Relaxed structures: amorphous Fe66Co16B12Si6

A learned potential made each cell by melting and quenching, and DFT then relaxed it at 0 K.

A cell of the glass, with its volume free (12 B, 16 Co, 66 Fe and 6 Si atoms), relaxed in r2SCAN:
100
Lattice="10.3287 0 0 0 10.3287 0 0 0 10.3287" pbc="T T T"
Fe 0.08 6.545 0.102
Fe 6.091 7.369 0.074
Fe 9.923 8.978 0.398
Fe 5.351 9.776 0.542
Co 3.434 3.706 0.582
B 2.239 1.77 0.722
Co 4.476 1.636 0.838
Fe 9.415 4.554 1.062
Fe 1.736 8.264 1.066
Fe 3.066 10.162 1.081
Co 7.083 5.157 1.281
Fe 7.016 1.108 1.438
Si 4.844 5.497 1.43
Fe 2.551 5.996 1.437
Co 8.363 7.467 1.403
Fe 5.883 3.239 1.731
Fe 9.449 2.218 1.828
Fe 1.451 3.387 1.846
B 0.708 5.315 1.859
Fe 0.766 0.465 1.965
Fe 4.244 8.006 1.972
Fe 6.751 9.082 2.381
Co 8.905 9.877 2.395
Fe 6.331 6.849 2.748
Fe 0.183 7.232 2.724
Fe 2.809 1.578 2.791
B 4.913 1.969 3.039
Co 7.846 3.34 2.956
Fe 3.87 3.872 3.026
B 2.361 7.354 2.965
Fe 4.642 10.238 3.009
Si 8.415 5.652 3.095
B 5.926 4.864 3.19
Co 2.155 9.289 3.271
B 0.699 2.163 3.408
Fe 10.147 4.102 3.546
Fe 1.863 5.427 3.66
Fe 4.101 6.326 3.733
Co 6.633 1.021 3.816
Fe 9.218 1.363 4.057
Fe 10.23 9.187 4.302
Co 2.088 3.262 4.396
Co 5.935 3.297 4.44
Fe 8.119 7.554 4.391
Fe 5.602 8.439 4.537
Fe 1.514 0.863 4.86
Co 4.124 1.688 4.901
Fe 6.316 5.887 5.036
Fe 10.015 6.115 5.111
Fe 1.895 7.486 5.128
Fe 7.834 9.771 5.08
Fe 8.325 4.207 5.221
Fe 3.445 9.581 5.158
Fe 4.164 4.472 5.51
Fe 0.064 2.798 5.737
Fe 7.521 2.048 6.009
Co 4.174 7.032 5.976
Fe 5.809 0.264 6.073
Fe 1.819 5.018 6.084
Co 9.611 0.474 6.202
B 6.433 4.166 6.205
Si 2.678 2.629 6.508
Fe 9.364 8.138 6.527
Si 1.127 9.422 6.504
B 4.817 8.863 6.628
Fe 6.726 7.895 6.74
B 9.325 4.023 7.047
Fe 8.129 5.846 7.007
Fe 5.167 2.726 7.106
Fe 3.835 0.652 7.328
Co 1.148 1.251 7.562
Fe 5.546 5.541 7.586
Si 0.228 6.134 7.59
Fe 3.032 8.833 7.612
Fe 7.69 10.148 7.636
Fe 2.727 6.463 7.829
Fe 7.361 3.602 7.95
Fe 0.969 3.667 7.863
B 4.725 7.49 7.99
Co 9.179 2.08 8.097
Fe 3.472 4.219 8.115
Fe 9.854 9.841 8.403
Fe 5.542 9.342 8.509
Fe 1.022 8.046 8.735
Fe 8.59 7.548 8.829
Fe 9.437 4.603 9.019
Fe 3.098 2.094 9.066
Fe 6.094 1.384 9.154
B 3.985 0.151 9.4
Si 7.333 5.51 9.401
Fe 1.639 0.064 9.613
Fe 5.428 3.8 9.604
Co 4.123 6.003 9.678
Fe 3.603 8.329 9.797
Fe 1.592 4.755 9.892
B 2.167 6.788 9.906
Fe 0.455 2.509 10.023
Fe 8.991 0.882 10.171
Fe 7.577 9.353 10.218
Fe 7.856 3.063 10.324

A cell of the glass, with its volume free (12 B, 16 Co, 66 Fe and 6 Si atoms), relaxed in r2SCAN:
100
Lattice="10.3156 0 0 0 10.3156 0 0 0 10.3156" pbc="T T T"
Fe 5.398 6.683 0.278
Fe 9.598 7.398 0.282
Fe 4.021 8.697 0.264
Si 3.281 2.479 0.586
Fe 1.279 5.998 0.602
Fe 7.794 5.716 0.777
Fe 1.655 8.657 0.811
B 5.955 4.664 0.898
Fe 5.058 0.352 1.013
Fe 1.097 0.963 1.132
Fe 7.292 1.308 1.161
Fe 7.29 8.386 1.162
Fe 9.288 10.01 1.274
Fe 9.375 2.507 1.498
Fe 3.753 4.621 1.541
Fe 5.43 2.756 1.554
Fe 1.353 3.499 1.58
Co 3.162 6.828 1.756
Fe 9.972 5.032 2.129
Fe 5.08 8.258 2.268
Fe 3.148 0.184 2.433
Fe 7.397 3.889 2.396
B 1.776 5.332 2.566
Fe 0.67 7.289 2.62
Fe 5.729 5.822 2.707
Co 8.419 6.669 2.672
Co 6.835 10.078 2.823
Si 0.843 9.629 2.907
B 5.055 1.23 3.091
Fe 3.044 2.519 3.268
Fe 0.667 1.679 3.438
Fe 9.007 8.777 3.419
Fe 8.527 1.374 3.615
Fe 2.9 8.202 3.561
Fe 5.337 3.401 3.937
Si 9.195 3.758 3.884
Fe 3.504 5.423 3.856
Fe 6.787 7.787 3.881
Fe 1.228 3.972 4.215
B 4.779 7.343 4.245
Fe 4.97 9.575 4.299
Fe 9.982 6.076 4.401
Co 7.506 5.451 4.543
Fe 2.199 10.237 4.699
Fe 6.402 1.335 4.765
Co 4.036 1.281 4.982
Fe 0.904 8.101 4.972
Fe 9.958 10.284 5.156
Co 7.505 9.696 5.253
Co 9.862 2.489 5.596
Fe 7.555 3.243 5.612
Fe 3.34 3.613 5.718
Fe 1.636 5.633 5.719
Fe 8.733 7.762 5.73
Fe 5.488 4.955 5.77
B 8.357 1.156 5.88
Co 3.792 6.601 5.875
Fe 1.759 1.678 6.073
Fe 5.975 7.802 6.122
Fe 3.515 8.832 6.093
Fe 9.421 4.873 6.376
B 0.123 6.75 6.434
Co 5.251 2.345 6.614
Si 7.421 6.059 6.832
Co 5.68 10.164 6.819
Fe 1.037 9.596 6.906
Fe 1.116 3.592 7.222
Fe 1.96 7.338 7.337
Co 3.515 0.492 7.382
Fe 9.987 1.17 7.477
B 4.652 3.95 7.541
Fe 7.304 1.546 7.643
Fe 3.066 5.142 7.643
Fe 8.348 9.677 7.556
Fe 6.697 3.897 7.857
Fe 5.316 5.997 8.026
Fe 9.617 7.731 8.073
B 1.64 0.83 8.24
Fe 9.088 3.25 8.216
Fe 4.784 8.255 8.232
Fe 3.117 2.583 8.257
Fe 0.56 5.708 8.387
Fe 2.512 9.055 8.708
Co 8.44 5.47 8.81
Fe 7.231 7.515 8.984
B 4.562 10.139 9.131
Fe 5.33 1.822 9.219
Co 0.277 9.768 9.335
B 1.096 7.591 9.361
Co 0.756 2.248 9.483
Fe 3.094 6.624 9.533
Fe 6.61 9.887 9.452
Si 8.8 1.083 9.594
Fe 4.645 4.209 9.63
B 6.521 5.218 9.554
Fe 2.122 4.223 9.663
B 8.591 9.047 9.652
Co 2.857 0.599 9.923
Co 7.324 3.352 10.117
Si 9.938 4.349 10.216

A cell of the glass, with its volume free (12 B, 16 Co, 66 Fe and 6 Si atoms), relaxed in r2SCAN:
100
Lattice="10.3137 0 0 0 10.3137 0 0 0 10.3137" pbc="T T T"
Fe 0.178 7.06 0.047
Co 5.121 3.749 0.106
Fe 4.122 8.725 0.07
Fe 5.28 1.11 0.247
Fe 7.013 9.734 0.218
Fe 9.66 9.351 0.265
Fe 3.13 4.761 0.99
Fe 0.774 0.876 1.094
Fe 3.267 2.306 1.089
Fe 9.339 5.005 1.161
Co 5.915 7.667 1.192
Si 3.224 0.085 1.28
B 7.26 1.205 1.277
Si 1.021 3.339 1.26
B 7.412 4.34 1.585
Fe 8.848 2.621 1.709
Fe 1.667 8.531 1.756
B 7.733 8.546 1.83
Fe 3.781 6.886 1.941
Fe 6.217 2.746 1.992
Fe 5.564 5.219 2.133
Fe 8.763 0.11 2.217
Fe 1.277 5.919 2.168
Fe 9.612 7.657 2.215
B 4.34 3.562 2.343
Co 7.642 6.415 2.329
Fe 6.171 9.926 2.382
Fe 4.542 1.296 3.036
Fe 2.443 3.316 3.141
Fe 3.977 8.993 3.106
Fe 0.091 3.99 3.248
B 9.399 5.819 3.247
Fe 2.251 0.391 3.33
Fe 0.112 1.74 3.365
Co 0.281 9.577 3.491
Fe 5.8 7.306 3.601
Fe 7.868 4.197 3.708
Fe 7.316 1.506 3.755
Co 2.438 7.366 3.874
Fe 3.807 5.244 3.954
Fe 8.08 8.907 3.973
B 1.685 5.166 4.135
Fe 5.306 3.29 4.239
Co 0.186 7.308 4.362
B 9.233 0.44 4.512
Fe 5.839 9.584 4.694
Fe 8.119 6.678 4.848
Si 3.282 1.936 4.871
Fe 10.12 5.097 5.126
Fe 6.082 5.352 5.332
Fe 1.52 3.372 5.378
Co 4.197 7.494 5.415
Fe 0.969 0.801 5.522
Fe 9.34 2.572 5.483
Fe 3.409 9.882 5.568
B 6.35 7.504 5.698
Co 9.891 9.15 5.793
Co 7.736 0.642 5.896
Co 6.815 2.962 6.026
Si 1.683 8.118 6.024
Fe 5.269 1.248 6.095
Fe 2.322 5.751 6.065
Si 8.257 4.744 6.419
Fe 4.235 3.855 6.502
Co 9.728 6.74 6.723
Fe 7.784 8.805 6.716
Fe 5.44 8.945 6.893
Fe 2.985 1.697 7.116
B 2.23 3.709 7.229
Fe 4.95 6.264 7.321
Fe 0.337 4.469 7.473
Fe 7.353 6.685 7.541
Fe 1.543 9.923 7.537
Co 0.761 2.1 7.627
Fe 9.341 0.46 7.689
Fe 8.433 2.762 7.843
Fe 3.339 8.001 7.937
Fe 6.535 4.443 8.075
Fe 6.76 0.51 8.189
Co 1.199 6.944 8.171
Fe 9.821 8.446 8.294
Fe 4.263 0.025 8.356
Fe 5.265 2.394 8.36
Fe 2.854 5.388 8.358
B 4.576 4.427 8.568
Fe 8.946 5.263 8.945
B 8.045 9.261 8.879
Fe 6.024 8.129 9.003
Fe 2.806 3.193 9.143
B 0.425 0.667 9.254
Co 2.448 0.934 9.482
Fe 10.128 2.868 9.661
Si 1.625 9.034 9.677
Co 1.041 4.962 9.885
Fe 4.747 6.164 9.881
Fe 8.645 1.04 9.961
Fe 7.455 3.116 10.069
Co 6.986 5.552 10.312
Fe 2.502 6.918 10.251
Fe 8.168 7.485 10.258

A cell of the glass, with its volume free (12 B, 16 Co, 66 Fe and 6 Si atoms), relaxed in r2SCAN:
100
Lattice="10.3113 0 0 0 10.3113 0 0 0 10.3113" pbc="T T T"
Fe 7.16 2.862 0.092
Fe 1.962 5.099 0.132
Fe 4.633 6.123 0.139
Fe 3.26 2.315 0.183
Fe 0.338 7.551 0.335
Fe 2.82 7.796 0.343
B 0.981 9.594 0.591
Fe 9.549 1.583 0.674
Fe 9.327 3.913 0.654
Fe 3.116 10.232 0.693
B 8.762 5.948 0.84
B 7.709 8.791 0.948
B 5.933 4.619 1.039
Fe 5.434 8.733 1.049
Fe 7.38 0.602 1.271
Fe 1.331 3.002 1.399
Fe 6.729 6.727 1.537
Fe 4.05 4.412 1.821
Co 9.505 9.595 1.824
B 8.039 2.468 2.073
Fe 5.826 2.775 2.101
Fe 7.707 4.585 2.116
Fe 0.231 5.548 2.052
Fe 4.968 0.498 2.243
Fe 1.241 0.734 2.191
Fe 2.744 6.531 2.401
Fe 8.92 7.384 2.373
Fe 1.175 8.463 2.387
Si 3.264 2.2 2.546
Si 3.525 8.903 2.689
Fe 9.851 3.274 2.929
Fe 7.124 9.128 2.915
Fe 2.129 4.287 3.204
Fe 5.044 7.139 3.202
Fe 9.089 0.961 3.437
Co 6.697 1.111 3.734
B 3.992 5.264 3.708
Fe 6.121 5.144 3.953
Fe 8.722 5.596 4.047
Co 7.655 3.144 4.096
Fe 0.75 6.923 4.141
Fe 3.527 0.52 4.21
Co 9.483 8.745 4.242
Fe 1.425 2.061 4.304
Fe 4.562 3.165 4.379
Co 1.473 9.726 4.371
B 2.512 5.774 4.545
Co 7.219 7.386 4.472
Co 5.282 9.317 4.474
Fe 3.131 7.826 4.825
B 9.657 2.551 4.854
Fe 0.541 4.593 4.875
Fe 7.515 9.746 5.346
Fe 10.011 0.409 5.64
Fe 4.359 5.588 5.724
Fe 5.49 1.248 5.797
B 7.078 5.937 5.896
Fe 2.563 4.051 5.965
Co 8.894 4.202 5.999
Co 9.496 6.673 5.978
Si 3.154 1.813 6.089
Fe 8.085 1.783 6.11
Fe 5.442 7.653 6.098
Fe 6.605 3.882 6.174
B 9.228 8.777 6.294
Co 1.893 6.342 6.362
Fe 1.05 8.518 6.359
Fe 3.496 9.606 6.457
Fe 0.409 2.681 6.619
Fe 1.544 0.547 7.194
Fe 4.646 3.275 7.218
Fe 7.54 7.798 7.154
Fe 5.804 9.751 7.348
Fe 0.567 4.863 7.521
Co 8.28 10.039 7.622
Fe 5.659 5.605 7.748
Co 3.689 7.548 7.741
Fe 8.139 5.611 7.77
Fe 6.563 1.745 8.081
Fe 9.788 7.853 8.133
Co 2.461 2.955 8.207
Fe 3.294 5.204 8.243
Fe 3.784 1.023 8.329
Fe 9.824 1.256 8.273
B 6.593 3.828 8.342
Fe 8.658 3.34 8.386
Si 1.586 6.818 8.674
Fe 1.801 9.199 8.86
Fe 5.985 7.487 8.999
Si 4.326 9.23 9.22
Si 0.559 3.213 9.386
B 7.983 1.051 9.481
Fe 9.89 5.576 9.464
Co 6.907 9.578 9.508
Fe 4.919 3.754 9.649
Co 1.333 1.005 9.767
Fe 9.372 9.672 9.818
Fe 7.176 5.213 9.867
Co 8.219 7.445 9.878
Fe 5.423 1.015 10.115
